Relaxed structures from a DFT study of Sc on Zn's site at the prismatic stacking fault on (11-20) in ZnO (P63mc)

They can include metastable forms and reference structures, such as a clean host or a free molecule. Learned potentials proposed many of the starting structures, and made any amorphous part.

A guest at one site (O120ScZn119, charge +1), relaxed in r2SCAN:
240
Lattice="10.4233 0 0 0 11.2085 0 -2.6058 0 24.4823" pbc="T T T"
Zn -0.019 0.926 0.716
O 3.215 0.936 0.681
O 8.424 0.93 0.707
O 0.616 4.666 0.693
Zn 2.591 4.674 0.706
O 5.832 4.669 0.709
Zn 7.812 4.678 0.718
Zn -0.006 6.538 0.706
O 3.224 6.538 0.69
Zn 5.2 6.537 0.718
O 8.438 6.54 0.7
O 0.612 10.272 0.693
Zn 2.587 10.27 0.706
O 5.818 10.277 0.682
Zn 7.801 10.268 0.713
Zn 5.186 0.927 0.761
O 0.622 1.866 2.31
Zn 2.597 1.87 2.326
O 5.837 1.873 2.326
Zn 7.817 1.872 2.341
Zn -0.002 3.737 2.326
O 3.229 3.735 2.308
Zn 5.205 3.74 2.339
O 8.443 3.736 2.317
O 0.626 7.472 2.311
Zn 2.603 7.473 2.322
O 5.839 7.476 2.313
Zn 7.818 7.474 2.328
Zn -0.005 9.337 2.327
O 3.232 9.343 2.306
Zn 5.208 9.339 2.329
O 8.44 9.343 2.315
Zn 0.006 0.932 3.944
O 3.238 0.935 3.925
O 8.451 0.934 3.937
O 0.634 4.67 3.929
Zn 2.611 4.674 3.939
O 5.847 4.674 3.936
Zn 7.825 4.674 3.946
Zn 0.007 6.537 3.941
O 3.24 6.54 3.926
Zn 5.218 6.541 3.943
O 8.452 6.54 3.932
O 0.633 10.273 3.929
Zn 2.609 10.275 3.938
O 5.845 10.276 3.928
Zn 7.823 10.276 3.945
Zn 5.214 0.932 3.956
O 0.641 1.867 5.548
O 3.246 3.739 5.545
O 0.641 7.471 5.548
O 5.853 7.473 5.549
O 3.246 9.344 5.545
Zn 2.617 1.873 5.554
O 5.853 1.869 5.554
Zn 7.831 1.874 5.563
Zn 0.013 3.734 5.557
Zn 5.223 3.736 5.561
O 8.459 3.74 5.551
Zn 2.618 7.476 5.554
Zn 7.831 7.477 5.558
Zn 0.013 9.337 5.557
Zn 5.224 9.338 5.557
O 8.458 9.343 5.551
Zn 0.017 0.924 7.167
O 3.252 0.942 7.162
Zn 5.227 0.925 7.171
O 8.465 0.941 7.168
O 0.647 4.664 7.165
Zn 2.622 4.682 7.165
O 5.859 4.666 7.167
Zn 7.834 4.683 7.169
Zn 0.017 6.529 7.167
O 3.252 6.546 7.162
Zn 5.228 6.53 7.167
O 8.465 6.546 7.166
O 0.647 10.268 7.165
Zn 2.622 10.286 7.164
O 5.858 10.269 7.164
Zn 7.834 10.286 7.169
O 0.659 1.861 8.778
Zn 2.634 1.879 8.792
O 5.872 1.862 8.778
Zn 7.847 1.88 8.796
Zn 0.03 3.728 8.795
O 3.265 3.746 8.775
Zn 5.24 3.728 8.795
O 8.478 3.746 8.779
O 0.66 7.465 8.777
Zn 2.635 7.483 8.791
O 5.872 7.466 8.776
Zn 7.847 7.483 8.795
Zn 0.029 9.332 8.795
O 3.265 9.35 8.775
Zn 5.241 9.332 8.793
O 8.477 9.35 8.778
Zn 0.048 0.967 10.377
O 3.289 0.993 10.382
Zn 5.259 0.968 10.375
O 8.502 0.994 10.386
O 0.684 4.612 10.386
Zn 2.653 4.64 10.374
O 5.896 4.613 10.385
Zn 7.866 4.639 10.378
Zn 0.048 6.573 10.377
O 3.29 6.6 10.383
Zn 5.26 6.573 10.376
O 8.502 6.599 10.386
O 0.684 10.216 10.386
Zn 2.653 10.241 10.375
O 5.895 10.216 10.384
Zn 7.865 10.242 10.378
Zn 2.65 0.97 12.246
O 5.894 0.993 12.246
O 3.288 4.615 12.246
Zn 5.258 4.638 12.25
O 8.5 4.613 12.25
O 0.682 6.598 12.25
Zn 2.652 6.575 12.249
O 5.894 6.599 12.247
O 3.287 10.219 12.248
Zn 5.257 10.241 12.249
O 0.681 0.993 12.25
Zn 7.864 0.969 12.252
Zn 0.046 4.638 12.252
Zn 7.864 6.574 12.252
Zn 0.046 10.241 12.252
O 8.499 10.217 12.25
Zn 0.022 1.879 13.834
Zn 5.234 1.88 13.827
Zn 2.627 3.731 13.828
Zn 7.84 3.728 13.834
Zn 0.023 7.482 13.835
Zn 5.234 7.483 13.831
Zn 2.628 9.333 13.832
Zn 7.84 9.331 13.834
O 3.259 1.864 13.851
O 8.47 1.861 13.858
O 0.652 3.745 13.859
O 5.865 3.746 13.855
O 3.259 7.467 13.855
O 8.471 7.465 13.858
O 0.653 9.35 13.86
O 5.865 9.349 13.855
Zn 2.608 0.923 15.445
O 0.634 0.941 15.473
O 5.848 0.941 15.462
Zn 7.823 0.923 15.459
Zn 0.005 4.683 15.463
O 3.243 4.668 15.463
Zn 5.218 4.684 15.457
O 8.453 4.663 15.47
O 0.636 6.547 15.472
Zn 2.611 6.532 15.458
O 5.848 6.547 15.467
Zn 7.824 6.528 15.462
Zn 0.003 10.284 15.463
O 3.241 10.27 15.471
Zn 5.217 10.285 15.457
O 8.452 10.267 15.471
Zn -0.008 1.873 17.072
O 3.232 1.87 17.071
Zn 5.211 1.875 17.057
O 8.44 1.863 17.088
O 0.624 3.738 17.09
Zn 2.599 3.737 17.059
O 5.838 3.739 17.081
Zn 7.816 3.734 17.073
Zn -0.002 7.476 17.076
O 3.233 7.474 17.084
Zn 5.212 7.476 17.07
O 8.444 7.469 17.087
O 0.626 9.346 17.091
Zn 2.603 9.336 17.069
O 5.835 9.345 17.083
Zn 7.813 9.334 17.072
Zn 2.58 0.926 18.637
O 0.61 0.937 18.717
O 5.818 0.931 18.692
Zn 7.799 0.924 18.683
O -1.99 4.665 18.706
Zn -0.015 4.675 18.693
O 3.226 4.668 18.69
Zn 5.207 4.679 18.681
O 0.618 6.54 18.708
Zn 2.594 6.535 18.68
O 5.833 6.541 18.698
Zn 7.811 6.536 18.693
Zn -0.019 10.271 18.693
O 3.213 10.276 18.716
Zn 5.196 10.269 18.686
O 8.43 10.271 18.706
O -2.034 1.86 20.331
Zn -0.073 1.882 20.294
O 3.211 1.875 20.3
Zn 5.232 1.889 20.278
O 0.605 3.726 20.326
O 5.814 3.748 20.319
Zn 7.795 3.748 20.317
Zn 2.576 3.781 20.29
O 3.22 7.448 20.322
O -1.996 7.469 20.324
Zn -0.02 7.466 20.318
Zn 5.201 7.456 20.312
O 0.606 9.348 20.331
Zn 2.577 9.286 20.285
O 5.813 9.333 20.312
Zn 7.795 9.329 20.306
O 0.612 0.933 21.94
Sc 2.611 0.928 21.941
O 5.732 0.934 21.94
Zn 7.74 0.932 21.94
O 3.207 4.645 21.94
O -2 4.666 21.941
Zn -0.025 4.674 21.94
Zn 5.191 4.675 21.941
O 0.611 6.537 21.94
Zn 2.586 6.524 21.94
O 5.819 6.537 21.94
Zn 7.799 6.538 21.941
Zn -0.075 10.244 21.94
O 3.209 10.241 21.94
Zn 5.231 10.227 21.94
O -2.035 10.28 21.941
O -2.034 1.86 23.55
O 0.606 9.347 23.549
Zn -0.073 1.881 23.587
O 3.211 1.875 23.581
Zn 5.232 1.889 23.603
O 0.605 3.725 23.554
O 5.814 3.747 23.562
Zn 7.795 3.749 23.565
Zn 2.576 3.781 23.591
O 3.22 7.448 23.558
O -1.995 7.47 23.557
Zn -0.02 7.466 23.563
Zn 5.201 7.456 23.569
Zn 2.577 9.287 23.595
O 5.813 9.333 23.568
Zn 7.795 9.33 23.576

A guest at one site (O120ScZn119, charge +1), relaxed in r2SCAN:
240
Lattice="10.4233 0 0 0 11.2085 0 -2.6058 0 24.4823" pbc="T T T"
Zn -0.022 0.924 0.711
O 3.212 0.941 0.685
Zn 5.183 0.88 0.731
O 8.42 0.927 0.704
O 0.573 4.663 0.686
Zn 2.533 4.684 0.723
O 5.817 4.678 0.717
Zn 7.838 4.692 0.739
O 3.211 6.528 0.69
Zn -0.022 6.552 0.701
Zn 5.182 6.584 0.727
O 8.42 6.55 0.698
O 0.611 10.272 0.693
Zn 2.586 10.269 0.699
O 5.826 10.251 0.695
Zn 7.808 10.259 0.705
O 0.613 1.866 2.311
Zn 2.588 1.865 2.324
O 5.819 1.871 2.3
Zn 7.802 1.862 2.331
Zn -0.018 3.728 2.334
O 3.216 3.739 2.299
O 8.424 3.733 2.325
O 0.617 7.469 2.311
Zn 2.592 7.477 2.324
O 5.833 7.472 2.327
Zn 7.813 7.481 2.336
Zn -0.006 9.34 2.324
O 3.224 9.341 2.309
Zn 5.2 9.339 2.337
O 8.439 9.343 2.319
Zn 5.186 3.729 2.38
Zn -0.004 0.93 3.945
O 3.233 0.938 3.925
Zn 5.209 0.933 3.947
O 8.441 0.938 3.933
O 0.623 4.668 3.928
Zn 2.598 4.674 3.944
O 5.838 4.674 3.944
Zn -0.001 6.538 3.944
O 3.23 6.539 3.926
O 8.444 6.539 3.935
O 0.627 10.274 3.93
Zn 2.604 10.277 3.94
O 5.84 10.278 3.932
Zn 7.819 10.277 3.947
Zn 7.818 4.676 3.959
Zn 5.206 6.542 3.958
O 0.634 1.866 5.547
O 5.846 1.869 5.547
O 3.239 3.739 5.544
O 0.635 7.47 5.548
O 3.241 9.345 5.545
Zn 2.611 1.871 5.557
Zn 7.825 1.872 5.564
Zn 0.007 3.732 5.562
Zn 5.215 3.733 5.575
O 8.453 3.739 5.556
Zn 2.612 7.478 5.558
O 5.848 7.475 5.555
Zn 7.826 7.479 5.564
Zn 0.008 9.338 5.559
Zn 5.219 9.341 5.562
O 8.453 9.345 5.552
Zn 0.013 0.924 7.171
O 3.249 0.943 7.162
Zn 5.224 0.925 7.171
O 8.461 0.942 7.168
O 0.643 4.665 7.166
Zn 2.617 4.683 7.169
O 5.855 4.668 7.171
Zn 7.831 4.684 7.177
Zn 0.013 6.53 7.171
O 3.248 6.547 7.163
Zn 5.224 6.532 7.175
O 8.461 6.547 7.168
O 0.643 10.269 7.165
Zn 2.618 10.286 7.168
O 5.855 10.271 7.166
Zn 7.831 10.286 7.173
O 0.658 1.861 8.777
Zn 2.633 1.879 8.796
O 5.87 1.862 8.777
Zn 7.845 1.879 8.8
Zn 0.028 3.728 8.799
O 3.263 3.746 8.775
Zn 5.238 3.728 8.802
O 8.476 3.745 8.781
O 0.658 7.466 8.778
Zn 2.633 7.484 8.796
O 5.87 7.468 8.78
Zn 7.846 7.484 8.801
Zn 0.028 9.333 8.798
Zn 5.239 9.334 8.799
O 3.264 9.351 8.776
O 8.476 9.35 8.779
Zn 0.049 0.969 10.381
O 3.29 0.995 10.384
Zn 5.26 0.969 10.38
O 8.503 0.994 10.387
O 0.685 4.613 10.387
Zn 2.654 4.638 10.378
O 5.897 4.614 10.387
Zn 7.867 4.638 10.383
Zn 0.049 6.574 10.381
O 3.291 6.599 10.383
Zn 5.261 6.575 10.381
O 8.503 6.599 10.387
O 0.685 10.217 10.387
Zn 2.654 10.242 10.379
O 5.897 10.218 10.386
Zn 7.867 10.242 10.382
O 5.896 0.995 12.248
O 3.291 4.614 12.247
O 5.897 6.599 12.249
O 3.291 10.218 12.248
O 0.685 0.995 12.25
Zn 2.655 0.97 12.254
Zn 7.866 0.97 12.256
Zn 0.049 4.638 12.256
Zn 5.26 4.638 12.254
O 8.503 4.614 12.251
O 0.685 6.599 12.251
Zn 2.654 6.574 12.252
Zn 7.866 6.574 12.256
Zn 0.049 10.242 12.256
Zn 5.261 10.243 12.254
O 8.502 10.218 12.251
Zn 0.028 1.878 13.839
Zn 5.239 1.879 13.836
Zn 2.632 3.728 13.832
Zn 7.846 3.728 13.838
Zn 0.028 7.484 13.838
Zn 5.239 7.485 13.836
Zn 2.633 9.334 13.836
Zn 7.846 9.333 13.838
O 3.263 1.862 13.857
O 8.476 1.861 13.859
O 0.658 3.746 13.86
O 5.87 3.745 13.855
O 3.264 7.468 13.854
O 8.476 7.466 13.859
O 0.658 9.35 13.859
O 5.87 9.35 13.857
O 0.643 0.943 15.473
Zn 2.618 0.925 15.464
O 5.855 0.942 15.468
Zn 7.83 0.924 15.465
Zn 0.012 4.682 15.466
O 3.249 4.667 15.463
Zn 5.225 4.684 15.459
O 8.461 4.665 15.471
O 0.643 6.546 15.472
Zn 2.618 6.532 15.459
O 5.855 6.547 15.467
Zn 7.83 6.529 15.465
Zn 0.013 10.286 15.467
O 3.249 10.271 15.468
Zn 5.225 10.286 15.463
O 8.461 10.269 15.471
Zn 0.005 1.871 17.078
O 3.24 1.869 17.088
Zn 5.219 1.872 17.072
O 8.451 1.866 17.088
O 0.633 3.739 17.091
Zn 2.609 3.733 17.06
O 5.847 3.738 17.079
Zn 7.825 3.732 17.074
Zn 0.006 7.478 17.077
O 3.242 7.474 17.08
Zn 5.22 7.479 17.071
O 8.453 7.47 17.088
O 0.636 9.345 17.09
Zn 2.613 9.341 17.073
O 5.848 9.345 17.084
Zn 7.825 9.338 17.077
O 0.627 0.938 18.711
Zn 2.603 0.932 18.688
O 5.835 0.937 18.702
Zn 7.814 0.93 18.691
O -1.983 4.668 18.708
Zn -0.008 4.674 18.691
O 3.232 4.674 18.691
Zn 5.212 4.676 18.676
O 0.624 6.539 18.709
Zn 2.6 6.542 18.677
O 5.838 6.539 18.701
Zn 7.816 6.538 18.692
O -1.979 10.274 18.706
Zn -0.002 10.277 18.695
O 3.234 10.278 18.704
Zn 5.213 10.277 18.689
O -1.993 1.866 20.324
Zn -0.018 1.864 20.311
O 3.213 1.87 20.335
Zn 5.196 1.862 20.305
O 0.61 3.739 20.336
Zn 2.581 3.729 20.255
O 5.818 3.733 20.31
Zn 7.799 3.728 20.302
O -1.989 7.469 20.325
Zn -0.014 7.476 20.311
O 3.227 7.472 20.308
Zn 5.207 7.48 20.299
O 0.619 9.341 20.327
Zn 2.594 9.339 20.299
O 5.833 9.343 20.317
Zn 7.812 9.34 20.311
Zn 2.577 0.88 21.904
O 5.814 0.927 21.931
Zn 7.796 0.924 21.924
O -2.033 4.662 21.95
Zn -0.072 4.684 21.912
O 3.211 4.677 21.918
Zn 5.232 4.691 21.897
O 0.605 6.528 21.945
O 5.815 6.55 21.938
Zn 2.576 6.584 21.908
Zn 7.796 6.551 21.935
O -1.995 10.272 21.943
Zn -0.02 10.269 21.936
O 3.22 10.251 21.941
Zn 5.202 10.258 21.93
O 0.606 0.941 21.95
Zn -0.074 1.839 23.559
O 3.21 1.835 23.559
Zn 5.231 1.821 23.559
O -2.035 1.875 23.559
O 0.612 3.736 23.559
Sc 2.612 3.731 23.559
O 5.733 3.736 23.559
Zn 7.74 3.734 23.559
O 3.208 7.448 23.559
O -2 7.469 23.559
Zn -0.025 7.477 23.559
Zn 5.191 7.477 23.559
O 0.611 9.339 23.559
Zn 2.586 9.326 23.559
O 5.82 9.34 23.559
Zn 7.799 9.34 23.559
